Relaxed point defects in Cu2CdSiSe3S (Cm)

Each is one defect in a periodic cell, named by the atoms that it adds and removes. Nearby atoms may have rearranged, and its site needn't be the most stable one. Unless it was free, the lattice is the bulk crystal's, which may come from another functional.

One interstitial Si atom (Cd6Cu12S6Se18Si7, charge +4), loosely relaxed in r2SCAN:
49
Lattice="3.9344 -8.0222 -5.3699 4.0626 -8.0222 5.3594 -7.997 -8.0222 0.0105" pbc="T T T"
S 3.744 -8.055 -4.157
S -0.188 -12.011 -4.115
Cd -2.097 -15.996 -2.769
Cd -5.592 -12.463 -2.769
Cd 1.982 -12.05 -2.769
Si -1.898 -12.024 -2.789
Si 2.084 -8.119 -2.758
Se -5.975 -9.93 -1.517
Se 2.054 -17.85 -1.362
Se -2.026 -10.212 -1.394
Se -2.01 -18.189 -1.309
Se 2.015 -14.254 -1.333
Se -1.969 -13.806 -1.328
Se 6.105 -13.668 -1.257
Se 2.01 -9.879 -1.284
Se -2.002 -5.831 -1.31
Se 1.969 -6.397 -1.232
Cu -4.049 -13.629 -0.231
Cu 0.021 -17.899 -0.068
Cu 4.059 -14.005 -0.142
Cu -0.07 -9.906 -0.052
Cu 0 -1.902 -0.063
Cu 0.008 -14.125 -0.01
Cu -3.978 -5.86 0.032
Cu 0.085 -22.195 0.052
Cu 4.001 -10.12 0.061
Cu -0.06 -6.083 0.066
Cu 3.783 -18.043 0.233
Cu -3.772 -10.133 0.199
Se 0.435 -20.021 1.05
Se 0.226 -12.022 1.119
S -0.142 -16.034 1.17
Se 4.328 -15.983 1.206
Se -3.79 -7.983 1.213
S -0.335 -8.038 1.156
Se 0.277 -3.984 1.158
S -4.213 -12.022 1.281
Se -3.786 -16.066 1.39
S 3.861 -11.979 1.463
Cd 2.044 -16.031 2.536
Si -1.718 -15.934 2.571
Si 1.915 -12.163 2.58
Cd -2.005 -12.039 2.595
Si -5.926 -11.928 2.605
Si 4.062 -10.052 2.602
Si -1.959 -8.021 2.594
Cd 1.591 -7.623 2.626
Se 2.062 -10.141 3.84
Se -1.867 -14.259 4.051

One interstitial Si atom (Cd6Cu12S6Se18Si7, charge +2), relaxed in r2SCAN:
49
Lattice="3.9344 -8.0222 -5.3699 4.0626 -8.0222 5.3594 -7.997 -8.0222 0.0105" pbc="T T T"
S -0.292 -12.058 -4.132
S 3.814 -8.027 -3.988
Si -1.97 -12.042 -2.767
Cd 1.881 -12.026 -2.767
Si 1.979 -8.035 -2.73
Cd -1.914 -16.013 -2.637
Se 2.01 -14.252 -1.353
Se 5.955 -13.805 -1.405
Se -1.981 -10.24 -1.371
Se -1.992 -18.27 -1.302
Se 2.033 -17.822 -1.328
Se -2.006 -13.79 -1.28
Se -5.875 -9.836 -1.324
Se 2 -9.829 -1.313
Se 1.999 -6.237 -1.326
Se -1.99 -5.842 -1.348
Cu -0.005 -22.028 0.029
Cu 3.985 -18.175 0.027
Cu 0.012 -17.903 -0.028
Cu 0.007 -14.131 -0.007
Cu -4.037 -13.938 0.027
Cu 3.975 -13.938 0
Cu 3.976 -10.148 0.004
Cu -0.026 -9.943 0.001
Cu -0.017 -6.093 -0.017
Cu -3.957 -5.917 0.041
Cu 0.034 -1.996 -0.029
Cu -3.911 -10.159 0.053
Se 4.311 -16.054 1.148
Se 0.245 -19.993 1.213
Se -3.707 -16.062 1.154
S -0.171 -16.035 1.211
S 3.78 -12.054 1.217
S -4.211 -12.05 1.24
Se 0.256 -12.037 1.181
Se -3.731 -8.036 1.194
S -0.299 -8.021 1.152
Se 0.245 -4.018 1.211
Cd 1.814 -8.066 2.423
Si -1.851 -16.055 2.533
Cd 2.032 -16.054 2.545
Si 2.081 -12.102 2.553
Cd 5.947 -12.077 2.559
Si -5.903 -11.968 2.575
Cd -2.012 -11.96 2.556
Si -1.922 -8.015 2.595
Se -1.859 -14.245 4.014
Se 2.025 -10.303 3.993
Si 3.903 -7.987 4.229

One interstitial Si atom (Cd6Cu12S6Se18Si7, charge +3, atomic moments summing to 0.7 μB), relaxed in r2SCAN:
49
Lattice="3.9344 -8.0222 -5.3699 4.0626 -8.0222 5.3594 -7.997 -8.0222 0.0105" pbc="T T T"
S 3.743 -8.073 -4.173
S -0.219 -12.025 -4.105
Cd -2.095 -16.005 -2.776
Cd -5.766 -12.307 -2.793
Si -1.927 -12.033 -2.776
Cd 1.972 -12.022 -2.777
Si 2.081 -8.094 -2.772
Se 2.005 -17.829 -1.354
Se -1.985 -10.229 -1.365
Se -5.838 -9.84 -1.408
Se -2.013 -18.206 -1.307
Se 2.028 -14.241 -1.348
Se -1.985 -13.816 -1.318
Se 6.078 -13.713 -1.28
Se 2.036 -9.848 -1.283
Se 1.989 -6.339 -1.283
Se -1.988 -5.84 -1.303
Cu 0.009 -1.898 -0.176
Cu 4.04 -13.983 -0.052
Cu -4.031 -13.761 -0.081
Cu 0.066 -22.2 0.036
Cu -0.005 -17.913 -0.022
Cu 0.015 -14.131 -0.024
Cu -0.025 -9.918 -0.017
Cu -3.979 -5.87 0.032
Cu 3.854 -18.11 0.109
Cu -3.848 -10.108 0.124
Cu 4.01 -10.105 0.131
Cu -0.022 -6.082 0.055
Se 0.379 -20.044 1.098
Se 0.23 -12.04 1.141
S -0.135 -16.025 1.19
Se 4.318 -16.041 1.197
Se -3.767 -7.98 1.216
S -0.294 -8.03 1.172
Se 0.276 -3.964 1.152
Se -3.73 -15.91 1.282
S 3.808 -12.118 1.325
S -4.223 -11.998 1.278
Cd 2.045 -16.043 2.56
Si -1.738 -15.915 2.575
Si 1.959 -12.165 2.575
Cd -2.012 -12.002 2.585
Si -5.932 -11.949 2.609
Si 4.066 -10.018 2.606
Si -1.935 -8.007 2.591
Cd 1.711 -7.744 2.609
Se 1.942 -10.208 3.935
Se -1.874 -14.217 4.043

One interstitial Si atom (Cd6Cu12S6Se18Si7, charge +1, atomic moments summing to 0.6 μB), relaxed in r2SCAN:
49
Lattice="3.9344 -8.0222 -5.3699 4.0626 -8.0222 5.3594 -7.997 -8.0222 0.0105" pbc="T T T"
S -0.259 -12.03 -4.103
S 3.794 -8.022 -4.032
Si -1.961 -12.043 -2.767
Cd 1.917 -12.039 -2.75
Si 1.993 -8.036 -2.761
Cd -1.965 -15.995 -2.682
Se 5.957 -13.768 -1.399
Se -1.967 -10.243 -1.37
Se 2.006 -6.24 -1.354
Se -1.947 -5.899 -1.364
Se -1.983 -18.227 -1.305
Se 1.994 -17.808 -1.299
Se 1.991 -14.26 -1.327
Se -2.014 -13.793 -1.288
Se -5.844 -9.934 -1.297
Se 1.998 -9.821 -1.326
Cu 0.068 -22.056 -0.067
Cu 0.051 -1.978 -0.067
Cu 3.984 -18.176 -0.002
Cu -0.03 -14.185 0.028
Cu -4.05 -13.897 0.024
Cu 3.98 -13.946 0
Cu 3.977 -10.166 -0.013
Cu -0.011 -9.934 0.006
Cu 0.018 -6.095 -0.006
Cu -0.021 -17.862 0.053
Cu -3.894 -10.158 0.056
Cu -3.871 -5.878 0.072
Se -3.754 -16.051 1.072
Se 0.275 -20.016 1.185
Se 4.287 -16.064 1.154
Se 0.271 -12.055 1.159
S 3.784 -12.06 1.219
Se -3.731 -8.028 1.203
S -0.299 -8.02 1.177
Se 0.253 -4.007 1.208
S -0.306 -16.027 1.312
S -4.199 -12.032 1.274
Cd 1.829 -8.075 2.424
Cd 1.954 -16.091 2.501
Cd 5.981 -12.085 2.526
Si 2.082 -12.143 2.559
Si -5.904 -11.947 2.596
Cd -1.978 -11.941 2.571
Si -1.931 -8.015 2.613
Si -2.044 -16.036 2.691
Se 2.026 -10.363 3.983
Se -1.758 -14.131 4.058
Si 3.911 -8.006 4.08

S in place of one Cu atom (Cd6Cu11S7Se18Si6, charge +1), loosely relaxed in r2SCAN:
48
Lattice="3.9344 -8.0222 -5.3699 4.0626 -8.0222 5.3594 -7.997 -8.0222 0.0105" pbc="T T T"
S -3.545 -14.598 -4.751
S -0.26 -12.046 -4.161
S 3.753 -8.396 -3.776
Si -1.907 -12.019 -2.764
Cd 1.919 -12.03 -2.804
Cd -1.82 -15.926 -2.672
Si 1.876 -8.091 -2.696
Se -2.023 -18.238 -1.391
Se 2.025 -17.832 -1.364
Se 2.021 -14.258 -1.38
Se 6.058 -13.706 -1.375
Se -2.002 -10.204 -1.387
Se -6.006 -9.796 -1.36
Se 2.008 -6.233 -1.38
Se -1.925 -5.769 -1.366
Se -1.963 -13.751 -1.256
Se 1.944 -9.871 -1.269
Cu -0.032 -17.996 -0.086
Cu 4.029 -13.89 -0.102
Cu -3.926 -5.889 -0.064
Cu -0.043 -1.908 -0.054
Cu 4.006 -18.153 -0.006
Cu 0.063 -14.234 0.014
Cu -4.033 -13.932 0.006
Cu -4.017 -10.101 -0.041
Cu 3.997 -10.119 -0.016
Cu 0.027 -6.137 -0.013
Cu -0.063 -9.948 0.054
Se 4.264 -16.02 1.128
Se -3.665 -8.005 1.126
Se 0.208 -4.003 1.126
Se 0.303 -20.085 1.177
S -0.194 -16.146 1.206
Se -3.739 -16.034 1.165
Se 0.249 -12.085 1.169
S -4.288 -12.006 1.157
S 3.77 -12.03 1.179
S -0.172 -8.026 1.23
Cd -2.101 -11.927 2.448
Si -1.909 -16.049 2.524
Cd 2.003 -15.983 2.54
Si -5.969 -12.006 2.538
Si 2.09 -11.996 2.547
Cd 5.936 -12.026 2.531
Si -1.871 -8.015 2.558
Cd 2.006 -7.878 2.601
Se -1.746 -14.177 3.835
Se 2.035 -10.184 3.946

S in place of one Si atom (Cd6Cu12S7Se18Si5, charge +2), loosely relaxed in r2SCAN:
48
Lattice="3.9344 -8.0222 -5.3699 4.0626 -8.0222 5.3594 -7.997 -8.0222 0.0105" pbc="T T T"
S 3.81 -8.039 -4.33
S -0.249 -12.053 -4.108
Cd -2.064 -16.016 -2.84
Si -1.965 -12.044 -2.779
S 2.072 -7.971 -2.767
Cd 1.94 -11.994 -2.746
Se -1.997 -18.245 -1.38
Se -1.983 -10.232 -1.377
Se -1.985 -5.826 -1.378
Se 2.001 -17.827 -1.301
Se 1.992 -14.251 -1.332
Se -2.01 -13.837 -1.338
Se 6.028 -13.811 -1.345
Se -5.932 -9.813 -1.317
Se 2.001 -9.835 -1.169
Se 1.957 -6.2 -1.197
Cu 0.043 -1.901 -0.069
Cu 0.065 -22.175 -0.039
Cu 3.981 -18.172 -0.01
Cu -0.038 -17.957 -0.002
Cu -0.034 -14.183 -0.008
Cu 3.967 -13.968 -0.008
Cu -4.038 -13.904 0.018
Cu 3.997 -10.177 -0.007
Cu -3.957 -10.114 0.012
Cu -0.026 -9.947 0.011
Cu -3.965 -5.9 0.01
Cu -0.06 -6.082 0.055
Se 4.282 -16.071 1.039
Se 0.288 -12.06 1.148
Se 0.27 -20.062 1.178
Se -3.708 -16.055 1.196
S -0.2 -16.063 1.235
S 3.831 -12.066 1.227
S -4.178 -12.017 1.24
Se -3.697 -8.015 1.196
Se 0.273 -3.998 1.188
S -0.197 -8.03 1.257
Cd 2.025 -16.05 2.517
Si -1.89 -16.037 2.584
Si -5.879 -12.031 2.59
Cd -1.964 -12.004 2.581
Si 2.11 -12.038 2.558
Cd 6.027 -12.035 2.59
Si -1.889 -8.019 2.604
Cd 2.024 -8.005 2.576
Se -1.87 -14.239 4.017
Se 2.08 -10.258 3.982

S in place of one Si atom (Cd6Cu12S7Se18Si5, charge +1, atomic moments summing to 0.8 μB), loosely relaxed in r2SCAN:
48
Lattice="3.9344 -8.0222 -5.3699 4.0626 -8.0222 5.3594 -7.997 -8.0222 0.0105" pbc="T T T"
S 3.924 -8.03 -4.475
S -0.242 -12.047 -4.104
Cd -2.113 -16.023 -2.911
Si -1.957 -12.047 -2.775
Cd 1.927 -11.956 -2.713
S 1.995 -7.974 -2.637
Se -1.993 -18.227 -1.381
Se -1.996 -13.855 -1.359
Se -1.976 -10.243 -1.363
Se -5.909 -9.853 -1.375
Se -1.971 -5.832 -1.355
Se 2.008 -17.834 -1.309
Se 1.995 -14.242 -1.334
Se 6.038 -13.796 -1.338
Se 1.937 -6.195 -1.172
Se 1.967 -9.825 -1.106
Cu 0.121 -22.136 -0.095
Cu 0.066 -1.932 -0.115
Cu 3.995 -18.166 -0.006
Cu -0.03 -17.96 -0.007
Cu -0.029 -14.18 -0.014
Cu 3.982 -13.974 -0.007
Cu -4.004 -13.913 0.011
Cu 4.012 -10.173 0.001
Cu -3.961 -10.115 0.009
Cu -3.963 -5.898 0.02
Cu -0.067 -9.938 0.08
Cu -0.07 -6.082 0.098
Se 4.24 -16.064 1.095
Se 0.295 -20.064 1.165
S -0.201 -16.069 1.217
Se -3.711 -16.046 1.197
Se 0.284 -12.076 1.165
S 3.82 -12.069 1.227
S -4.214 -12.024 1.226
Se -3.691 -8.02 1.198
Se 0.243 -3.978 1.212
S -0.198 -8.023 1.285
Cd 1.997 -16.054 2.532
Cd 6.038 -12.079 2.544
Cd -1.995 -11.988 2.546
Si -1.879 -16.049 2.568
Si 2.104 -12.057 2.567
Si -5.906 -12.016 2.595
Si -1.898 -8.014 2.613
Cd 2.024 -7.999 2.6
Se -1.825 -14.225 3.958
Se 2.075 -10.269 3.982

Se in place of one Cu atom (Cd6Cu11S6Se19Si6, charge +3), loosely relaxed in r2SCAN:
48
Lattice="3.9344 -8.0222 -5.3699 4.0626 -8.0222 5.3594 -7.997 -8.0222 0.0105" pbc="T T T"
S -0.299 -12.077 -4.146
S 3.767 -8.233 -4.044
Cd -2.048 -16.02 -2.78
Cd 1.903 -11.988 -2.798
Si 2.083 -8.115 -2.765
Si -1.901 -12.047 -2.717
Cd 1.756 -4.035 -2.571
Se 2.053 -14.227 -1.377
Se 5.826 -13.813 -1.376
Se -2.01 -18.277 -1.34
Se 2.058 -17.841 -1.336
Se -1.967 -13.831 -1.305
Se -1.96 -10.232 -1.334
Se 1.97 -9.855 -1.276
Se -5.975 -9.774 -1.295
Se 2.055 -6.312 -1.344
Se -1.934 -5.856 -1.338
Se 0.042 -21.475 -0.413
Cu 0.011 -17.898 -0.109
Cu 4.019 -18.191 0.008
Cu 0.068 -14.187 -0.045
Cu -3.991 -13.919 0.012
Cu 3.977 -10.175 0.003
Cu -3.964 -10.115 0.002
Cu 0.036 -6.215 -0.034
Cu -3.898 -5.972 0.035
Cu -0.034 -1.981 -0.009
Cu 3.925 -14 0.092
Cu -0.022 -9.957 0.089
Se 0.289 -12.093 1.146
Se 0.212 -4.085 1.132
Se -3.701 -16.055 1.17
S -0.165 -16.072 1.183
Se 4.325 -16.107 1.181
S -4.249 -12.037 1.219
Se -3.693 -8.05 1.223
S 3.8 -12.07 1.251
S -0.149 -8.042 1.274
Se 0.166 -19.732 1.439
Si -1.846 -16.094 2.53
Cd 2.036 -16.052 2.526
Si -5.963 -11.956 2.511
Cd -2.019 -11.913 2.457
Si 2.078 -12.088 2.571
Cd 2.07 -8.145 2.56
Si -1.867 -8.018 2.605
Se -1.567 -14.2 3.777
Se 2.066 -10.325 4.02

Se in place of one Cu atom (Cd6Cu11S6Se19Si6, charge +1), loosely relaxed in r2SCAN:
48
Lattice="3.9344 -8.0222 -5.3699 4.0626 -8.0222 5.3594 -7.997 -8.0222 0.0105" pbc="T T T"
Se -3.416 -14.424 -4.872
S -0.251 -12.035 -4.148
S 3.718 -8.454 -3.811
Cd 1.943 -12.016 -2.792
Cd -1.901 -15.922 -2.696
Si -1.876 -12.003 -2.729
Si 1.903 -8.118 -2.71
Se -2.038 -18.236 -1.388
Se 2.022 -14.254 -1.378
Se 6.025 -13.699 -1.391
Se -2.002 -10.187 -1.368
Se -5.993 -9.786 -1.351
Se 2.039 -6.254 -1.394
Se -1.898 -5.772 -1.36
Se 2.027 -17.826 -1.349
Se -1.956 -13.75 -1.248
Se 1.9 -9.872 -1.242
Cu -0.039 -17.995 -0.1
Cu 4.022 -13.9 -0.09
Cu -0.049 -1.946 -0.094
Cu 4.012 -18.149 -0.001
Cu 0.067 -14.254 0.001
Cu -4.024 -13.939 0.008
Cu -4.007 -10.1 -0.017
Cu 3.967 -10.127 -0.028
Cu 0.066 -6.169 -0.024
Cu -3.865 -5.882 -0.012
Cu -0.088 -9.99 0.106
Se 4.261 -16.023 1.137
Se 0.203 -4.033 1.106
Se 0.304 -20.041 1.221
S -0.195 -16.156 1.201
Se -3.75 -16.042 1.168
Se 0.24 -12.127 1.191
S -4.305 -12.014 1.155
S 3.758 -12.034 1.174
Se -3.683 -8.007 1.154
S -0.189 -8.038 1.23
Cd -2.125 -11.869 2.423
Si -1.913 -16.067 2.507
Cd 2.004 -15.974 2.538
Si 2.004 -3.974 2.521
Si 2.085 -12.005 2.554
Cd 5.876 -12.036 2.575
Si -1.878 -8.012 2.568
Cd 1.985 -7.879 2.6
Se -1.648 -14.148 3.775
Se 2.027 -10.189 3.938

Se in place of one Cd atom (Cd5Cu12S6Se19Si6, charge +1, atomic moments summing to 0.8 μB), relaxed in r2SCAN:
48
Lattice="3.9344 -8.0222 -5.3699 4.0626 -8.0222 5.3594 -7.997 -8.0222 0.0105" pbc="T T T"
S 3.601 -8.05 -4.152
S -0.239 -12.024 -4.134
Se -1.987 -15.498 -3.105
Si -1.957 -11.963 -2.839
Cd 1.975 -12.022 -2.793
Si 1.969 -8.046 -2.769
Se -1.958 -18.311 -1.393
Se 2.016 -14.26 -1.358
Se -1.939 -13.835 -1.393
Se 2.024 -6.236 -1.363
Se 2.055 -17.859 -1.315
Se 6.002 -13.885 -1.35
Se -1.992 -10.282 -1.294
Se -5.968 -9.826 -1.327
Se 2.017 -9.83 -1.321
Se -1.953 -5.811 -1.318
Cu -0.037 -17.987 -0.065
Cu 4.07 -10.18 -0.085
Cu -0.023 -22.208 -0.008
Cu 4.041 -18.143 0.006
Cu 0.027 -14.183 0.03
Cu -3.981 -13.964 -0.002
Cu 3.985 -13.961 0.005
Cu 0.027 -9.923 0.023
Cu 0.042 -6.121 0.014
Cu -3.991 -5.883 -0.009
Cu 0.016 -1.89 0.018
Cu -4.021 -10.104 0.07
Se -3.691 -16.084 1.148
Se 0.267 -20.077 1.157
S -0.199 -16.101 1.228
Se 4.202 -16.055 1.209
S -4.177 -12.074 1.231
Se 0.27 -12.061 1.18
S 3.798 -12.056 1.204
Se -3.612 -8.003 1.195
S -0.168 -8.037 1.232
Se 0.302 -4.022 1.184
Si -1.895 -16.061 2.576
Cd 1.956 -16.05 2.625
Si -5.876 -12.082 2.61
Si 2.114 -12.063 2.568
Cd -1.996 -12.039 2.597
Cd 5.982 -12.027 2.562
Cd 2.057 -8.065 2.558
Si -1.814 -8.049 2.631
Se -1.919 -14.278 4.015
Se 2.097 -10.277 4.007

Se in place of one Si atom (Cd6Cu12S6Se19Si5, charge +1, atomic moments summing to 0.8 μB), relaxed in r2SCAN:
48
Lattice="3.9344 -8.0222 -5.3699 4.0626 -8.0222 5.3594 -7.997 -8.0222 0.0105" pbc="T T T"
S 3.929 -8.022 -4.46
S -0.253 -12.047 -4.114
Cd -2.074 -16.02 -2.878
Si -1.963 -12.045 -2.78
Cd 1.915 -11.98 -2.728
Se 2.085 -7.986 -2.733
Se -1.997 -18.225 -1.371
Se 1.983 -14.25 -1.351
Se 6.01 -13.802 -1.354
Se -1.974 -10.241 -1.366
Se -5.91 -9.824 -1.366
Se 1.987 -17.839 -1.331
Se -2.004 -13.845 -1.349
Se -1.965 -5.834 -1.346
Se 1.985 -9.913 -1.074
Se 1.956 -6.106 -1.102
Cu 0.074 -22.124 -0.115
Cu 3.974 -18.199 -0.051
Cu 0.056 -1.93 -0.126
Cu -0.034 -17.963 -0.004
Cu -0.031 -14.181 -0.015
Cu 3.961 -13.968 -0.022
Cu 4.032 -10.19 0.037
Cu -3.961 -10.111 0.004
Cu -3.969 -5.892 0.009
Cu -3.991 -13.883 0.054
Cu -0.067 -9.954 0.086
Cu -0.074 -6.069 0.123
Se 4.188 -16.088 1.016
Se 0.283 -20.069 1.167
S -0.201 -16.068 1.214
Se -3.709 -16.048 1.193
Se 0.295 -12.088 1.174
Se -3.697 -8.012 1.182
Se 0.244 -3.958 1.22
S 3.842 -12.093 1.251
S -4.197 -11.99 1.257
S -0.202 -8.029 1.279
Cd 1.999 -16.049 2.532
Cd -1.95 -20.081 2.593
Si -1.88 -16.039 2.565
Si 2.119 -12.065 2.571
Si -5.902 -12.007 2.599
Cd -1.975 -12 2.555
Si -1.906 -8.019 2.601
Cd 2.024 -8.004 2.582
Se -1.844 -14.23 3.971
Se 2.077 -10.268 3.976

Cu in place of one S atom (Cd6Cu13S5Se18Si6, charge +1), relaxed in r2SCAN:
48
Lattice="3.9344 -8.0222 -5.3699 4.0626 -8.0222 5.3594 -7.997 -8.0222 0.0105" pbc="T T T"
Cu 3.68 -8.03 -4.507
S -0.274 -12.047 -4.117
Cd -2.145 -16.023 -2.908
Si -1.955 -12.047 -2.761
Si 2.149 -8.027 -2.797
Cd 1.912 -12.018 -2.744
Se -1.992 -18.223 -1.383
Se -2.007 -13.862 -1.352
Se 2.023 -17.837 -1.3
Se 2.019 -14.256 -1.323
Se 5.964 -13.81 -1.324
Se -1.94 -10.252 -1.344
Se -5.883 -9.775 -1.289
Se 2.035 -9.812 -1.317
Se 2.006 -6.258 -1.323
Se -1.972 -5.819 -1.339
Cu 0.078 -21.838 -0.254
Cu 0.091 -2.238 -0.291
Cu -0.021 -17.935 -0.004
Cu -0.018 -14.158 -0.012
Cu -4.015 -13.943 0.006
Cu 4.014 -10.144 -0.006
Cu 0.025 -9.931 0.04
Cu -0.017 -6.158 0.014
Cu -3.95 -5.905 0.048
Cu 3.979 -18.134 0.076
Cu 3.96 -13.953 0.086
Cu -3.898 -10.153 0.056
Se -3.729 -16.056 1.199
Se 4.331 -16.051 1.211
S -0.21 -16.049 1.241
S -4.182 -12.059 1.244
Se 0.289 -12.048 1.182
Se -3.692 -8.03 1.205
Se 0.265 -4.062 1.205
Se 0.232 -20.018 1.252
S 3.818 -12.027 1.257
S -0.186 -8.043 1.27
Cd 2.007 -16.051 2.57
Si -1.906 -16.039 2.567
Si -5.872 -12.016 2.588
Cd -1.976 -11.991 2.582
Si 2.115 -12.047 2.585
Si -1.884 -8.025 2.618
Cd 2.017 -8.011 2.59
Cd 5.966 -12.044 2.659
Se -1.855 -14.251 4.025
Se 2.037 -10.247 4.035

Cu in place of one S atom (Cd6Cu13S5Se18Si6, charge -1), relaxed in r2SCAN:
48
Lattice="3.9344 -8.0222 -5.3699 4.0626 -8.0222 5.3594 -7.997 -8.0222 0.0105" pbc="T T T"
Cu 3.56 -8.23 -4.383
S -0.283 -12.051 -4.098
Cd -2.256 -15.544 -3.425
Si 1.927 -8.204 -2.909
Si -1.95 -11.999 -2.694
Cd 1.905 -11.989 -2.733
Se -1.999 -18.088 -1.512
Se 2.02 -17.861 -1.358
Se -5.862 -9.802 -1.357
Se 1.988 -6.346 -1.419
Se 2.076 -14.245 -1.331
Se -1.951 -13.813 -1.302
Se -1.978 -10.204 -1.278
Se -1.945 -5.749 -1.253
Se 6.159 -13.762 -1.176
Se 1.959 -9.855 -1.242
Cu 0.152 -2.334 -0.274
Cu -0.058 -17.967 -0.091
Cu -4.043 -13.971 -0.059
Cu 4.067 -10.17 -0.07
Cu 0.057 -14.169 -0.013
Cu 0.072 -6.192 0.015
Cu -4.03 -5.926 0.023
Cu 0.372 -22.153 0.144
Cu 3.948 -18.141 0.065
Cu 4.063 -13.949 0.055
Cu -3.946 -10.155 0.126
Cu -0.015 -9.918 0.099
Se 0.303 -20.004 1.237
Se -3.762 -16.074 1.189
S -0.24 -16.086 1.171
S -4.256 -12.104 1.224
Se 0.343 -12.061 1.204
Se -3.622 -8.023 1.21
Se 3.997 -16.058 1.258
S 3.836 -12.016 1.263
S -0.103 -8.04 1.327
Se 0.273 -4.109 1.273
Cd -2.01 -11.942 2.434
Si -1.913 -16.034 2.524
Cd 6.026 -12.104 2.621
Si 2.141 -12.014 2.617
Si -1.842 -8.011 2.615
Cd 1.813 -15.979 2.674
Si -5.871 -11.993 2.684
Cd 2.069 -7.92 2.709
Se -1.837 -14.18 3.845
Se 2.074 -10.213 4.09

Cu in place of one S atom (Cd6Cu13S5Se18Si6, charge -3), loosely relaxed in r2SCAN:
48
Lattice="3.9344 -8.0222 -5.3699 4.0626 -8.0222 5.3594 -7.997 -8.0222 0.0105" pbc="T T T"
Cu 3.325 -7.931 -4.407
S -0.196 -12.009 -4.069
Cd -2.445 -16.288 -3.329
Si 1.904 -8.268 -2.799
Si -1.863 -12.029 -2.658
Cd 2.012 -12.004 -2.744
Se -2.01 -18.451 -1.519
Se -5.894 -9.834 -1.533
Se 2.049 -17.86 -1.395
Se -1.909 -13.916 -1.402
Se 1.974 -6.351 -1.365
Se 2.174 -14.24 -1.29
Se -2.012 -5.732 -1.27
Se -1.932 -10.251 -1.206
Se 1.937 -9.919 -1.156
Cu 0.057 -1.945 -0.369
Se 6.406 -14.258 -0.313
Cu -0.053 -18.018 -0.18
Cu 0.069 -14.154 -0.068
Cu -3.965 -13.906 -0.112
Cu 4.075 -10.196 -0.06
Cu 4.048 -18.139 0.005
Cu -4.027 -9.951 0.006
Cu 0.015 -6.053 0.01
Cu -4.061 -5.884 0.078
Cu -0.008 -9.881 0.221
Cu 4.07 -14.086 0.291
Cu 0.898 -22.271 0.362
S -4.274 -11.961 1.014
Se 0.157 -3.842 1.016
S -0.244 -16.118 1.08
Se 0.455 -20.026 1.233
Se -3.807 -16.032 1.157
Se 0.288 -12.079 1.232
S 3.779 -12.042 1.299
Se -3.673 -7.955 1.295
S -0.084 -7.936 1.328
Se 3.895 -16.207 1.436
Si -1.926 -16.035 2.427
Cd -2.141 -11.921 2.362
Si 2.014 -4.319 2.382
Cd 6.084 -12.247 2.453
Si -1.817 -7.979 2.605
Cd 2.059 -7.049 2.626
Si 2.085 -11.94 2.659
Cd 1.686 -16.029 2.752
Se -1.763 -14.181 3.753
Se 2.018 -10.003 3.869

Cu in place of one S atom (Cd6Cu13S5Se18Si6, charge -2, atomic moments summing to 0.5 μB), loosely relaxed in r2SCAN:
48
Lattice="3.9344 -8.0222 -5.3699 4.0626 -8.0222 5.3594 -7.997 -8.0222 0.0105" pbc="T T T"
Cu 3.315 -8.154 -4.704
S -0.266 -12.039 -4.069
Cd -2.549 -15.65 -3.43
Si 2.047 -8.223 -2.885
Si -1.984 -19.956 -2.698
Si -1.95 -12.019 -2.685
Cd 1.944 -11.989 -2.733
Se -2.028 -18.005 -1.543
Se -5.811 -9.804 -1.388
Se 2.009 -6.346 -1.389
Se 2.034 -17.86 -1.341
Se 2.102 -14.251 -1.33
Se -1.972 -13.843 -1.317
Se -1.964 -10.224 -1.261
Se 6.178 -13.712 -1.165
Se 1.951 -9.874 -1.205
Se -1.936 -5.8 -1.246
Cu 0.169 -2.267 -0.344
Cu -0.081 -17.97 -0.117
Cu 0.053 -14.196 -0.062
Cu 4.068 -10.179 -0.062
Cu 0.373 -22.136 0.027
Cu -4.037 -13.96 -0.016
Cu 0.079 -6.222 0.032
Cu 3.966 -18.129 0.097
Cu 4.083 -13.975 0.072
Cu -3.975 -5.925 0.085
Cu -3.92 -10.098 0.157
Cu -0.02 -9.939 0.158
Se 0.317 -20.011 1.222
Se -3.759 -16.075 1.213
S -0.231 -16.092 1.159
S -4.271 -12.06 1.23
Se 0.328 -12.12 1.192
Se 0.262 -4.068 1.202
Se 4.051 -16.06 1.307
S 3.838 -12.037 1.269
Se -3.69 -8.002 1.306
S -0.064 -8.05 1.375
Cd -2.022 -11.93 2.427
Si -1.893 -16.019 2.525
Si 2.125 -12.054 2.624
Cd 6.038 -12.127 2.611
Si -1.839 -8.016 2.61
Cd 1.835 -16.013 2.654
Cd 2.137 -7.911 2.838
Se -1.75 -14.165 3.842
Se 2.073 -10.222 4.1

Cu in place of one Se atom (Cd6Cu13S6Se17Si6, charge +1), relaxed in r2SCAN:
48
Lattice="3.9344 -8.0222 -5.3699 4.0626 -8.0222 5.3594 -7.997 -8.0222 0.0105" pbc="T T T"
S -0.288 -12.053 -4.122
S 3.722 -8.026 -4.144
Cd -2.074 -16.099 -2.827
Si -1.984 -12.056 -2.77
Cd 1.942 -12.04 -2.824
Si 2.044 -7.942 -2.762
Cd 1.92 -4.247 -2.585
Se -1.99 -18.295 -1.353
Se 2.027 -14.259 -1.364
Se -1.995 -13.887 -1.365
Se 2.036 -9.798 -1.369
Se -1.964 -5.856 -1.365
Se 2.001 -17.851 -1.335
Se 6.035 -13.847 -1.341
Se -1.965 -10.271 -1.341
Se -5.988 -9.851 -1.343
Cu 2.076 -6.4 -1.065
Cu 0.042 -22.16 0.008
Cu 3.984 -18.188 -0.013
Cu -0.015 -18.012 0.031
Cu -0.003 -14.179 -0.015
Cu 4.01 -13.945 0.018
Cu 3.986 -10.197 -0.018
Cu -3.985 -10.084 -0.023
Cu 0.045 -9.95 -0.027
Cu -3.988 -5.903 0.004
Cu 0.016 -1.868 -0.009
Cu -3.767 -13.908 0.226
Cu -0.128 -6.081 0.153
Se 0.321 -4.001 1.135
Se -3.747 -16.095 1.182
S -0.207 -16.082 1.213
Se 4.297 -16.068 1.178
Se 0.313 -12.064 1.167
S -4.209 -11.991 1.218
S -0.176 -8.071 1.225
Se -3.717 -8.018 1.182
Se 0.205 -20.096 1.255
S 3.852 -12.066 1.274
Cd 2.012 -16.094 2.53
Si -1.886 -16.075 2.575
Si -5.876 -12.064 2.605
Si 2.128 -12.055 2.577
Cd -1.956 -12.04 2.562
Si -1.902 -8.034 2.582
Cd 1.996 -8.047 2.621
Se -1.9 -14.274 3.999
Se 2.076 -10.282 4.035
